Relaxed structures from a DFT study of a vacancy of Si in SiC (F-43m)

They can include metastable forms and reference structures, such as a clean host or a free molecule. Learned potentials proposed many of the starting structures, and made any amorphous part.

The perfect supercell (256 C and 256 Si atoms), relaxed in HSE06:
512
Lattice="0 17.4268 0 -17.4268 0 0 0 0 17.4268" pbc="T T T"
Si -13.07 0 0
Si -8.713 0 0
Si -4.357 0 0
Si 0 0 0
Si -15.248 2.178 0
Si -10.892 2.178 0
Si -6.535 2.178 0
Si -2.178 2.178 0
Si -13.07 4.357 0
Si -8.713 4.357 0
Si -4.357 4.357 0
Si 0 4.357 0
Si -15.248 6.535 0
Si -10.892 6.535 0
Si -6.535 6.535 0
Si -2.178 6.535 0
Si -13.07 8.713 0
Si -8.713 8.713 0
Si -4.357 8.713 0
Si 0 8.713 0
Si -15.248 10.892 0
Si -10.892 10.892 0
Si -6.535 10.892 0
Si -2.178 10.892 0
Si -13.07 13.07 0
Si -8.713 13.07 0
Si -4.357 13.07 0
Si 0 13.07 0
Si -15.248 15.248 0
Si -10.892 15.248 0
Si -6.535 15.248 0
Si -2.178 15.248 0
C -16.338 1.089 1.089
C -11.981 1.089 1.089
C -7.624 1.089 1.089
C -3.268 1.089 1.089
C -14.159 3.268 1.089
C -9.803 3.268 1.089
C -5.446 3.268 1.089
C -1.089 3.268 1.089
C -16.338 5.446 1.089
C -11.981 5.446 1.089
C -7.624 5.446 1.089
C -3.268 5.446 1.089
C -14.159 7.624 1.089
C -9.803 7.624 1.089
C -5.446 7.624 1.089
C -1.089 7.624 1.089
C -16.338 9.803 1.089
C -11.981 9.803 1.089
C -7.624 9.803 1.089
C -3.268 9.803 1.089
C -14.159 11.981 1.089
C -9.803 11.981 1.089
C -5.446 11.981 1.089
C -1.089 11.981 1.089
C -16.338 14.159 1.089
C -11.981 14.159 1.089
C -7.624 14.159 1.089
C -3.268 14.159 1.089
C -14.159 16.338 1.089
C -9.803 16.338 1.089
C -5.446 16.338 1.089
C -1.089 16.338 1.089
Si -15.248 0 2.178
Si -10.892 0 2.178
Si -6.535 0 2.178
Si -2.178 0 2.178
Si -13.07 2.178 2.178
Si -8.713 2.178 2.178
Si -4.357 2.178 2.178
Si 0 2.178 2.178
Si -15.248 4.357 2.178
Si -10.892 4.357 2.178
Si -6.535 4.357 2.178
Si -2.178 4.357 2.178
Si -13.07 6.535 2.178
Si -8.713 6.535 2.178
Si -4.357 6.535 2.178
Si 0 6.535 2.178
Si -15.248 8.713 2.178
Si -10.892 8.713 2.178
Si -6.535 8.713 2.178
Si -2.178 8.713 2.178
Si -13.07 10.892 2.178
Si -8.713 10.892 2.178
Si -4.357 10.892 2.178
Si 0 10.892 2.178
Si -15.248 13.07 2.178
Si -10.892 13.07 2.178
Si -6.535 13.07 2.178
Si -2.178 13.07 2.178
Si -13.07 15.248 2.178
Si -8.713 15.248 2.178
Si -4.357 15.248 2.178
Si 0 15.248 2.178
C -14.159 1.089 3.268
C -9.803 1.089 3.268
C -5.446 1.089 3.268
C -1.089 1.089 3.268
C -16.338 3.268 3.268
C -11.981 3.268 3.268
C -7.624 3.268 3.268
C -3.268 3.268 3.268
C -14.159 5.446 3.268
C -9.803 5.446 3.268
C -5.446 5.446 3.268
C -1.089 5.446 3.268
C -16.338 7.624 3.268
C -11.981 7.624 3.268
C -7.624 7.624 3.268
C -3.268 7.624 3.268
C -14.159 9.803 3.268
C -9.803 9.803 3.268
C -5.446 9.803 3.268
C -1.089 9.803 3.268
C -16.338 11.981 3.268
C -11.981 11.981 3.268
C -7.624 11.981 3.268
C -3.268 11.981 3.268
C -14.159 14.159 3.268
C -9.803 14.159 3.268
C -5.446 14.159 3.268
C -1.089 14.159 3.268
C -16.338 16.338 3.268
C -11.981 16.338 3.268
C -7.624 16.338 3.268
C -3.268 16.338 3.268
Si -13.07 0 4.357
Si -8.713 0 4.357
Si -4.357 0 4.357
Si 0 0 4.357
Si -15.248 2.178 4.357
Si -10.892 2.178 4.357
Si -6.535 2.178 4.357
Si -2.178 2.178 4.357
Si -13.07 4.357 4.357
Si -8.713 4.357 4.357
Si -4.357 4.357 4.357
Si 0 4.357 4.357
Si -15.248 6.535 4.357
Si -10.892 6.535 4.357
Si -6.535 6.535 4.357
Si -2.178 6.535 4.357
Si -13.07 8.713 4.357
Si -8.713 8.713 4.357
Si -4.357 8.713 4.357
Si 0 8.713 4.357
Si -15.248 10.892 4.357
Si -10.892 10.892 4.357
Si -6.535 10.892 4.357
Si -2.178 10.892 4.357
Si -13.07 13.07 4.357
Si -8.713 13.07 4.357
Si -4.357 13.07 4.357
Si 0 13.07 4.357
Si -15.248 15.248 4.357
Si -10.892 15.248 4.357
Si -6.535 15.248 4.357
Si -2.178 15.248 4.357
C -16.338 1.089 5.446
C -11.981 1.089 5.446
C -7.624 1.089 5.446
C -3.268 1.089 5.446
C -14.159 3.268 5.446
C -9.803 3.268 5.446
C -5.446 3.268 5.446
C -1.089 3.268 5.446
C -16.338 5.446 5.446
C -11.981 5.446 5.446
C -7.624 5.446 5.446
C -3.268 5.446 5.446
C -14.159 7.624 5.446
C -9.803 7.624 5.446
C -5.446 7.624 5.446
C -1.089 7.624 5.446
C -16.338 9.803 5.446
C -11.981 9.803 5.446
C -7.624 9.803 5.446
C -3.268 9.803 5.446
C -14.159 11.981 5.446
C -9.803 11.981 5.446
C -5.446 11.981 5.446
C -1.089 11.981 5.446
C -16.338 14.159 5.446
C -11.981 14.159 5.446
C -7.624 14.159 5.446
C -3.268 14.159 5.446
C -14.159 16.338 5.446
C -9.803 16.338 5.446
C -5.446 16.338 5.446
C -1.089 16.338 5.446
Si -15.248 0 6.535
Si -10.892 0 6.535
Si -6.535 0 6.535
Si -2.178 0 6.535
Si -13.07 2.178 6.535
Si -8.713 2.178 6.535
Si -4.357 2.178 6.535
Si 0 2.178 6.535
Si -15.248 4.357 6.535
Si -10.892 4.357 6.535
Si -6.535 4.357 6.535
Si -2.178 4.357 6.535
Si -13.07 6.535 6.535
Si -8.713 6.535 6.535
Si -4.357 6.535 6.535
Si 0 6.535 6.535
Si -15.248 8.713 6.535
Si -10.892 8.713 6.535
Si -6.535 8.713 6.535
Si -2.178 8.713 6.535
Si -13.07 10.892 6.535
Si -8.713 10.892 6.535
Si -4.357 10.892 6.535
Si 0 10.892 6.535
Si -15.248 13.07 6.535
Si -10.892 13.07 6.535
Si -6.535 13.07 6.535
Si -2.178 13.07 6.535
Si -13.07 15.248 6.535
Si -8.713 15.248 6.535
Si -4.357 15.248 6.535
Si 0 15.248 6.535
C -14.159 1.089 7.624
C -9.803 1.089 7.624
C -5.446 1.089 7.624
C -1.089 1.089 7.624
C -16.338 3.268 7.624
C -11.981 3.268 7.624
C -7.624 3.268 7.624
C -3.268 3.268 7.624
C -14.159 5.446 7.624
C -9.803 5.446 7.624
C -5.446 5.446 7.624
C -1.089 5.446 7.624
C -16.338 7.624 7.624
C -11.981 7.624 7.624
C -7.624 7.624 7.624
C -3.268 7.624 7.624
C -14.159 9.803 7.624
C -9.803 9.803 7.624
C -5.446 9.803 7.624
C -1.089 9.803 7.624
C -16.338 11.981 7.624
C -11.981 11.981 7.624
C -7.624 11.981 7.624
C -3.268 11.981 7.624
C -14.159 14.159 7.624
C -9.803 14.159 7.624
C -5.446 14.159 7.624
C -1.089 14.159 7.624
C -16.338 16.338 7.624
C -11.981 16.338 7.624
C -7.624 16.338 7.624
C -3.268 16.338 7.624
Si -13.07 0 8.713
Si -8.713 0 8.713
Si -4.357 0 8.713
Si 0 0 8.713
Si -15.248 2.178 8.713
Si -10.892 2.178 8.713
Si -6.535 2.178 8.713
Si -2.178 2.178 8.713
Si -13.07 4.357 8.713
Si -8.713 4.357 8.713
Si -4.357 4.357 8.713
Si 0 4.357 8.713
Si -15.248 6.535 8.713
Si -10.892 6.535 8.713
Si -6.535 6.535 8.713
Si -2.178 6.535 8.713
Si -13.07 8.713 8.713
Si -8.713 8.713 8.713
Si -4.357 8.713 8.713
Si 0 8.713 8.713
Si -15.248 10.892 8.713
Si -10.892 10.892 8.713
Si -6.535 10.892 8.713
Si -2.178 10.892 8.713
Si -13.07 13.07 8.713
Si -8.713 13.07 8.713
Si -4.357 13.07 8.713
Si 0 13.07 8.713
Si -15.248 15.248 8.713
Si -10.892 15.248 8.713
Si -6.535 15.248 8.713
Si -2.178 15.248 8.713
C -16.338 1.089 9.803
C -11.981 1.089 9.803
C -7.624 1.089 9.803
C -3.268 1.089 9.803
C -14.159 3.268 9.803
C -9.803 3.268 9.803
C -5.446 3.268 9.803
C -1.089 3.268 9.803
C -16.338 5.446 9.803
C -11.981 5.446 9.803
C -7.624 5.446 9.803
C -3.268 5.446 9.803
C -14.159 7.624 9.803
C -9.803 7.624 9.803
C -5.446 7.624 9.803
C -1.089 7.624 9.803
C -16.338 9.803 9.803
C -11.981 9.803 9.803
C -7.624 9.803 9.803
C -3.268 9.803 9.803
C -14.159 11.981 9.803
C -9.803 11.981 9.803
C -5.446 11.981 9.803
C -1.089 11.981 9.803
C -16.338 14.159 9.803
C -11.981 14.159 9.803
C -7.624 14.159 9.803
C -3.268 14.159 9.803
C -14.159 16.338 9.803
C -9.803 16.338 9.803
C -5.446 16.338 9.803
C -1.089 16.338 9.803
Si -15.248 0 10.892
Si -10.892 0 10.892
Si -6.535 0 10.892
Si -2.178 0 10.892
Si -13.07 2.178 10.892
Si -8.713 2.178 10.892
Si -4.357 2.178 10.892
Si 0 2.178 10.892
Si -15.248 4.357 10.892
Si -10.892 4.357 10.892
Si -6.535 4.357 10.892
Si -2.178 4.357 10.892
Si -13.07 6.535 10.892
Si -8.713 6.535 10.892
Si -4.357 6.535 10.892
Si 0 6.535 10.892
Si -15.248 8.713 10.892
Si -10.892 8.713 10.892
Si -6.535 8.713 10.892
Si -2.178 8.713 10.892
Si -13.07 10.892 10.892
Si -8.713 10.892 10.892
Si -4.357 10.892 10.892
Si 0 10.892 10.892
Si -15.248 13.07 10.892
Si -10.892 13.07 10.892
Si -6.535 13.07 10.892
Si -2.178 13.07 10.892
Si -13.07 15.248 10.892
Si -8.713 15.248 10.892
Si -4.357 15.248 10.892
Si 0 15.248 10.892
C -14.159 1.089 11.981
C -9.803 1.089 11.981
C -5.446 1.089 11.981
C -1.089 1.089 11.981
C -16.338 3.268 11.981
C -11.981 3.268 11.981
C -7.624 3.268 11.981
C -3.268 3.268 11.981
C -14.159 5.446 11.981
C -9.803 5.446 11.981
C -5.446 5.446 11.981
C -1.089 5.446 11.981
C -16.338 7.624 11.981
C -11.981 7.624 11.981
C -7.624 7.624 11.981
C -3.268 7.624 11.981
C -14.159 9.803 11.981
C -9.803 9.803 11.981
C -5.446 9.803 11.981
C -1.089 9.803 11.981
C -16.338 11.981 11.981
C -11.981 11.981 11.981
C -7.624 11.981 11.981
C -3.268 11.981 11.981
C -14.159 14.159 11.981
C -9.803 14.159 11.981
C -5.446 14.159 11.981
C -1.089 14.159 11.981
C -16.338 16.338 11.981
C -11.981 16.338 11.981
C -7.624 16.338 11.981
C -3.268 16.338 11.981
Si -13.07 0 13.07
Si -8.713 0 13.07
Si -4.357 0 13.07
Si 0 0 13.07
Si -15.248 2.178 13.07
Si -10.892 2.178 13.07
Si -6.535 2.178 13.07
Si -2.178 2.178 13.07
Si -13.07 4.357 13.07
Si -8.713 4.357 13.07
Si -4.357 4.357 13.07
Si 0 4.357 13.07
Si -15.248 6.535 13.07
Si -10.892 6.535 13.07
Si -6.535 6.535 13.07
Si -2.178 6.535 13.07
Si -13.07 8.713 13.07
Si -8.713 8.713 13.07
Si -4.357 8.713 13.07
Si 0 8.713 13.07
Si -15.248 10.892 13.07
Si -10.892 10.892 13.07
Si -6.535 10.892 13.07
Si -2.178 10.892 13.07
Si -13.07 13.07 13.07
Si -8.713 13.07 13.07
Si -4.357 13.07 13.07
Si 0 13.07 13.07
Si -15.248 15.248 13.07
Si -10.892 15.248 13.07
Si -6.535 15.248 13.07
Si -2.178 15.248 13.07
C -16.338 1.089 14.159
C -11.981 1.089 14.159
C -7.624 1.089 14.159
C -3.268 1.089 14.159
C -14.159 3.268 14.159
C -9.803 3.268 14.159
C -5.446 3.268 14.159
C -1.089 3.268 14.159
C -16.338 5.446 14.159
C -11.981 5.446 14.159
C -7.624 5.446 14.159
C -3.268 5.446 14.159
C -14.159 7.624 14.159
C -9.803 7.624 14.159
C -5.446 7.624 14.159
C -1.089 7.624 14.159
C -16.338 9.803 14.159
C -11.981 9.803 14.159
C -7.624 9.803 14.159
C -3.268 9.803 14.159
C -14.159 11.981 14.159
C -9.803 11.981 14.159
C -5.446 11.981 14.159
C -1.089 11.981 14.159
C -16.338 14.159 14.159
C -11.981 14.159 14.159
C -7.624 14.159 14.159
C -3.268 14.159 14.159
C -14.159 16.338 14.159
C -9.803 16.338 14.159
C -5.446 16.338 14.159
C -1.089 16.338 14.159
Si -15.248 0 15.248
Si -10.892 0 15.248
Si -6.535 0 15.248
Si -2.178 0 15.248
Si -13.07 2.178 15.248
Si -8.713 2.178 15.248
Si -4.357 2.178 15.248
Si 0 2.178 15.248
Si -15.248 4.357 15.248
Si -10.892 4.357 15.248
Si -6.535 4.357 15.248
Si -2.178 4.357 15.248
Si -13.07 6.535 15.248
Si -8.713 6.535 15.248
Si -4.357 6.535 15.248
Si 0 6.535 15.248
Si -15.248 8.713 15.248
Si -10.892 8.713 15.248
Si -6.535 8.713 15.248
Si -2.178 8.713 15.248
Si -13.07 10.892 15.248
Si -8.713 10.892 15.248
Si -4.357 10.892 15.248
Si 0 10.892 15.248
Si -15.248 13.07 15.248
Si -10.892 13.07 15.248
Si -6.535 13.07 15.248
Si -2.178 13.07 15.248
Si -13.07 15.248 15.248
Si -8.713 15.248 15.248
Si -4.357 15.248 15.248
Si 0 15.248 15.248
C -14.159 1.089 16.338
C -9.803 1.089 16.338
C -5.446 1.089 16.338
C -1.089 1.089 16.338
C -16.338 3.268 16.338
C -11.981 3.268 16.338
C -7.624 3.268 16.338
C -3.268 3.268 16.338
C -14.159 5.446 16.338
C -9.803 5.446 16.338
C -5.446 5.446 16.338
C -1.089 5.446 16.338
C -16.338 7.624 16.338
C -11.981 7.624 16.338
C -7.624 7.624 16.338
C -3.268 7.624 16.338
C -14.159 9.803 16.338
C -9.803 9.803 16.338
C -5.446 9.803 16.338
C -1.089 9.803 16.338
C -16.338 11.981 16.338
C -11.981 11.981 16.338
C -7.624 11.981 16.338
C -3.268 11.981 16.338
C -14.159 14.159 16.338
C -9.803 14.159 16.338
C -5.446 14.159 16.338
C -1.089 14.159 16.338
C -16.338 16.338 16.338
C -11.981 16.338 16.338
C -7.624 16.338 16.338
C -3.268 16.338 16.338

A periodic cell (108 C and 107 Si atoms, net moment 2 μB), relaxed in HSE06:
215
Lattice="0 13.0701 0 -13.0701 0 0 0 0 13.0701" pbc="T T T"
Si -8.714 0 0
Si -4.357 -0.001 -0.001
Si 0.001 0 0
Si -10.888 2.175 0.002
Si -2.179 2.178 0
Si -13.064 4.351 0.024
Si -8.713 4.356 0
Si -10.891 6.536 0
Si -8.712 8.714 -0.001
Si -4.363 8.72 0.012
Si -6.539 10.897 0
C -11.979 1.087 1.09
C -7.627 1.086 1.089
C -3.267 1.089 1.089
C -9.8 3.266 1.09
C -5.459 3.254 1.088
C -1.086 3.261 1.094
C -11.974 5.443 1.094
C -7.623 5.446 1.088
C -9.802 7.624 1.089
C -5.447 7.626 1.09
C -11.967 9.816 1.088
C -7.625 9.804 1.089
C -3.269 9.804 1.09
C -9.799 11.984 1.089
C -5.447 11.982 1.089
C -1.089 11.98 1.088
C -3.389 5.312 1.21
C -0.955 7.746 1.21
Si -10.89 -0.001 2.179
Si -6.536 0 2.179
Si -2.178 -0.001 2.178
Si -13.066 2.173 2.182
Si -8.712 2.177 2.179
Si -4.357 2.177 2.179
Si -2.164 4.342 2.19
Si -10.886 4.353 2.182
Si -6.535 4.355 2.178
Si -13.056 6.521 2.19
Si -8.712 6.535 2.178
Si -4.363 6.547 2.185
Si -10.89 8.714 2.179
Si -6.537 8.715 2.18
Si -2.19 8.72 2.185
Si -13.068 10.892 2.178
Si -8.713 10.893 2.179
Si -4.358 10.894 2.18
C -9.802 1.089 3.268
C -5.447 1.088 3.268
C -1.087 1.086 3.269
C -11.978 3.265 3.269
C -7.624 3.266 3.268
C -3.267 3.254 3.28
C -9.799 5.444 3.269
C -5.455 5.445 3.276
C -1.085 5.442 3.271
C -11.967 7.624 3.28
C -7.625 7.625 3.268
C -3.269 7.626 3.269
C -9.801 9.804 3.268
C -5.446 9.803 3.268
C -1.088 9.812 3.276
C -11.979 11.981 3.268
C -7.624 11.981 3.268
C -3.268 11.982 3.268
Si -13.068 -0.001 4.358
Si -8.713 0 4.357
Si -4.357 0 4.357
Si -10.89 2.177 4.358
Si -6.535 2.177 4.357
Si -2.176 2.171 4.363
Si -13.067 4.354 4.36
Si -8.712 4.355 4.358
Si -4.357 4.355 4.357
Si -10.884 6.534 4.363
Si -6.539 6.536 4.361
Si -2.177 6.534 4.354
Si -13.068 8.714 4.357
Si -8.713 8.714 4.357
Si -4.358 8.715 4.358
Si -10.89 10.892 4.357
Si -6.535 10.892 4.357
Si -2.179 10.897 4.361
C -11.98 1.089 5.447
C -7.624 1.089 5.446
C -3.268 1.086 5.448
C -9.802 3.267 5.447
C -5.447 3.266 5.446
C -1.087 3.266 5.448
C -11.979 5.445 5.448
C -7.626 5.445 5.448
C -3.267 5.446 5.444
C -9.799 7.625 5.448
C -5.447 7.625 5.446
C -1.089 7.624 5.444
C -11.979 9.804 5.446
C -7.624 9.803 5.445
C -3.268 9.804 5.446
C -9.802 11.981 5.446
C -5.446 11.981 5.445
C -1.088 11.984 5.448
Si -10.891 0 6.535
Si -6.535 0 6.534
Si -2.178 0 6.535
Si -13.069 2.178 6.536
Si -8.713 2.178 6.535
Si -4.358 2.177 6.534
Si -10.891 4.356 6.536
Si -6.536 4.355 6.534
Si -2.178 4.356 6.534
Si -8.714 6.535 6.535
Si -4.357 6.535 6.534
Si 0.001 6.535 6.534
Si -10.89 8.715 6.534
Si -6.536 8.714 6.534
Si -2.178 8.714 6.534
Si -13.068 10.893 6.534
Si -8.713 10.892 6.534
Si -4.357 10.893 6.534
C -9.803 1.09 7.624
C -5.447 1.089 7.623
C -1.088 1.089 7.623
C -11.981 3.268 7.626
C -7.625 3.267 7.624
C -3.269 3.266 7.621
C -9.802 5.445 7.623
C -5.448 5.444 7.621
C -1.089 5.446 7.624
C -11.979 7.626 7.621
C -7.627 7.625 7.62
C -3.267 7.624 7.624
C -9.802 9.804 7.623
C -5.447 9.804 7.622
C -1.087 9.805 7.621
C -11.98 11.982 7.624
C -7.624 11.981 7.623
C -3.268 11.984 7.62
Si -13.069 0.002 8.713
Si -8.713 0 8.712
Si -4.358 -0.001 8.711
Si -10.892 2.179 8.714
Si -6.537 2.177 8.711
Si -2.181 2.175 8.709
Si -8.715 4.356 8.713
Si -4.361 4.353 8.708
Si -0.001 4.358 8.714
Si -10.888 6.538 8.709
Si -6.542 6.534 8.706
Si -2.179 6.536 8.713
Si -13.066 8.718 8.708
Si -8.712 8.715 8.711
Si -4.357 8.714 8.711
Si -10.89 10.894 8.711
Si -6.535 10.892 8.712
Si -2.177 10.899 8.706
C -11.981 1.091 9.803
C -7.625 1.089 9.801
C -3.269 1.087 9.8
C -9.804 3.268 9.803
C -5.448 3.265 9.8
C -1.091 3.263 9.797
C -11.976 5.448 9.797
C -7.626 5.445 9.8
C -3.273 5.443 9.795
C -9.8 7.626 9.8
C -5.459 7.624 9.788
C -1.086 7.63 9.795
C -11.978 9.805 9.8
C -7.624 9.804 9.801
C -3.267 9.816 9.788
C -9.802 11.982 9.801
C -5.447 11.981 9.801
C -1.088 11.983 9.8
Si -10.891 0.002 10.89
Si -6.536 -0.001 10.89
Si -2.178 0 10.891
Si -8.715 2.178 10.89
Si -4.361 2.173 10.888
Si -0.001 2.18 10.893
Si -10.893 4.358 10.893
Si -6.539 4.354 10.888
Si -2.202 4.351 10.886
Si -8.713 6.535 10.891
Si -4.369 6.521 10.877
Si -13.064 6.559 10.886
Si -10.886 8.718 10.888
Si -6.535 8.714 10.889
Si -2.164 8.726 10.877
Si -13.067 10.896 10.888
Si -8.712 10.893 10.89
Si -4.357 10.892 10.889
C -3.389 7.746 11.847
C -0.984 5.341 11.875
C -9.802 1.089 11.98
C -5.448 1.086 11.979
C -1.089 1.09 11.981
C -11.976 3.263 11.983
C -7.626 3.266 11.979
C -3.273 3.261 11.977
C -9.803 5.446 11.981
C -5.449 5.442 11.976
C -11.974 7.63 11.977
C -7.623 7.624 11.98
C -9.799 9.805 11.979
C -5.455 9.812 11.979
C -1.085 9.806 11.976
C -11.979 11.983 11.979
C -7.626 11.983 11.98
C -3.267 11.98 11.98
Si -6.542 2.171 13.068
Si -4.369 4.342 13.056
Si -6.533 6.534 13.069
Si -13.056 8.726 13.056
Si -10.884 10.899 13.068
Si -2.177 10.89 13.069

A periodic cell (108 C and 107 Si atoms, charge -1, net moment 1 μB), relaxed in HSE06:
215
Lattice="0 13.0701 0 -13.0701 0 0 0 0 13.0701" pbc="T T T"
Si -8.713 0 0
Si -4.357 -0.001 -0.001
Si 0 -0.001 -0.001
Si -10.891 2.178 -0.001
Si -2.178 2.178 -0.001
Si -4.358 4.358 -0.001
Si 0 4.357 -0.001
Si -10.891 6.536 -0.001
Si -6.535 6.536 0
Si -2.18 6.536 -0.001
Si -8.713 8.714 0.001
Si -4.357 8.713 0
Si -10.892 10.892 0
Si -6.536 10.891 0.001
C -11.98 1.088 1.088
C -7.625 1.089 1.089
C -3.267 1.085 1.085
C -9.803 3.267 1.088
C -5.448 3.266 1.087
C -1.088 3.266 1.087
C -11.977 5.445 1.085
C -7.626 5.445 1.087
C -3.268 5.446 1.09
C -9.805 7.625 1.087
C -5.446 7.624 1.091
C -1.088 7.626 1.087
C -11.981 9.803 1.089
C -7.625 9.803 1.09
C -3.267 9.804 1.087
C -9.803 11.981 1.089
C -5.446 11.983 1.087
C -1.089 11.981 1.088
Si -10.891 -0.001 2.178
Si -2.178 -0.001 2.177
Si -8.713 2.178 2.178
Si -4.358 2.172 2.172
Si 0 2.178 2.178
Si -10.891 4.357 2.177
Si -6.536 4.358 2.179
Si -2.178 4.356 2.178
Si -13.064 6.536 2.172
Si -8.715 6.536 2.177
Si -4.357 6.535 2.184
Si -10.89 8.714 2.179
Si -6.534 8.712 2.185
Si -2.18 8.714 2.179
Si -8.712 10.891 2.18
Si -4.358 10.893 2.177
Si 0 10.892 2.178
Si -6.536 13.069 2.179
C -9.803 1.088 3.266
C -5.448 1.088 3.266
C -1.088 1.088 3.265
C -11.98 3.266 3.266
C -7.626 3.267 3.266
C -3.268 3.253 3.253
C -9.805 5.445 3.266
C -5.449 5.443 3.265
C -1.075 5.446 3.253
C -11.98 7.626 3.266
C -7.631 7.62 3.261
C -3.265 7.627 3.265
C -9.802 9.803 3.267
C -5.442 9.81 3.261
C -1.088 9.804 3.266
C -11.98 11.981 3.266
C -7.625 11.98 3.267
C -3.267 11.983 3.266
Si -4.369 4.348 4.348
Si -2.17 6.547 4.348
Si -4.358 -0.001 4.357
Si 0 -0.001 4.356
Si -10.891 2.178 4.356
Si -6.536 2.179 4.358
Si -2.178 2.178 4.356
Si -8.713 4.359 4.358
Si 0 4.356 4.356
Si -10.891 6.536 4.357
Si -6.525 6.534 4.373
Si -8.707 8.713 4.359
Si -4.356 8.703 4.373
Si -0.001 8.714 4.358
Si -10.89 10.891 4.357
Si -6.535 10.886 4.359
Si -2.18 10.891 4.358
Si -8.713 13.069 4.357
C -3.132 5.31 5.31
C -11.977 1.085 5.445
C -7.626 1.088 5.445
C -3.268 1.09 5.446
C -9.805 3.266 5.444
C -5.449 3.266 5.443
C -1.075 3.253 5.446
C -11.982 5.446 5.446
C -7.63 5.443 5.443
C -9.803 7.624 5.446
C -1.087 7.627 5.443
C -5.532 7.71 5.367
C -11.98 9.804 5.445
C -3.265 9.808 5.443
C -9.805 11.983 5.446
C -5.446 11.981 5.446
C -1.088 11.983 5.444
C -7.634 9.812 5.452
Si -10.891 -0.001 6.535
Si -6.535 0 6.535
Si -2.18 -0.001 6.535
Si -13.064 2.172 6.536
Si -8.715 2.178 6.536
Si -4.357 2.184 6.535
Si -2.17 4.348 6.547
Si -10.891 4.358 6.535
Si -6.525 4.373 6.533
Si -8.707 6.536 6.536
Si -0.006 6.535 6.535
Si -10.892 8.713 6.535
Si -6.524 8.702 6.539
Si -2.195 8.703 6.533
Si -8.716 10.894 6.535
Si -4.358 10.885 6.536
Si 0.001 10.893 6.536
C -9.805 1.087 7.624
C -5.446 1.091 7.624
C -1.088 1.088 7.626
C -11.98 3.266 7.626
C -7.632 3.261 7.62
C -3.265 3.266 7.627
C -9.803 5.447 7.624
C -1.087 5.443 7.627
C -11.983 7.624 7.624
C -7.629 7.628 7.628
C -9.805 9.804 7.626
C -5.45 9.807 7.628
C -1.083 9.81 7.62
C -11.979 11.983 7.624
C -7.626 11.984 7.626
C -3.268 11.981 7.624
C -5.533 5.366 7.71
C -3.188 7.71 7.71
Si -8.713 0.001 8.714
Si -4.357 0 8.713
Si -10.89 2.179 8.714
Si -6.534 2.185 8.712
Si -2.18 2.179 8.714
Si -8.708 4.36 8.713
Si -4.355 4.373 8.703
Si -0.001 4.358 8.714
Si -10.892 6.536 8.713
Si -6.524 6.539 8.702
Si -2.195 6.534 8.703
Si -8.713 8.713 8.712
Si -4.361 8.702 8.702
Si -0.007 8.712 8.712
Si -10.893 10.891 8.714
Si -6.534 10.891 8.712
Si -2.181 10.886 8.713
Si -0.001 13.069 8.714
C -11.981 1.089 9.803
C -7.625 1.09 9.803
C -3.267 1.088 9.804
C -9.802 3.268 9.803
C -5.442 3.261 9.809
C -1.088 3.267 9.804
C -11.98 5.445 9.804
C -3.265 5.443 9.807
C -7.634 5.452 9.812
C -9.805 7.626 9.804
C -5.45 7.628 9.807
C -1.083 7.62 9.809
C -11.982 9.803 9.803
C -7.626 9.804 9.804
C -3.274 9.812 9.812
C -9.803 11.982 9.803
C -5.448 11.984 9.804
C -1.09 11.98 9.803
Si -10.892 0 10.891
Si -6.536 0.001 10.891
Si -8.712 2.18 10.89
Si -4.358 2.178 10.893
Si 0 2.178 10.891
Si -10.89 4.357 10.891
Si -6.535 4.36 10.885
Si -2.18 4.359 10.891
Si -8.716 6.536 10.894
Si -4.358 6.536 10.885
Si 0.001 6.536 10.893
Si -10.893 8.714 10.891
Si -6.534 8.713 10.891
Si -2.181 8.713 10.885
Si -8.713 10.892 10.891
Si -4.357 10.894 10.894
Si -0.002 10.891 10.89
Si -2.179 13.069 10.891
C -9.803 1.089 11.981
C -5.446 1.087 11.983
C -1.089 1.088 11.98
C -11.98 3.267 11.98
C -7.625 3.268 11.98
C -3.267 3.266 11.983
C -9.805 5.446 11.983
C -5.446 5.447 11.981
C -1.088 5.445 11.983
C -11.979 7.625 11.983
C -7.626 7.626 11.983
C -3.268 7.624 11.981
C -9.803 9.803 11.981
C -5.448 9.804 11.983
C -1.09 9.803 11.98
C -11.981 11.981 11.981
C -7.625 11.981 11.981
C -3.268 11.983 11.983
Si -6.536 2.179 13.068
Si -8.713 4.357 13.068
Si -0.001 8.714 13.068
Si -2.179 10.891 13.068
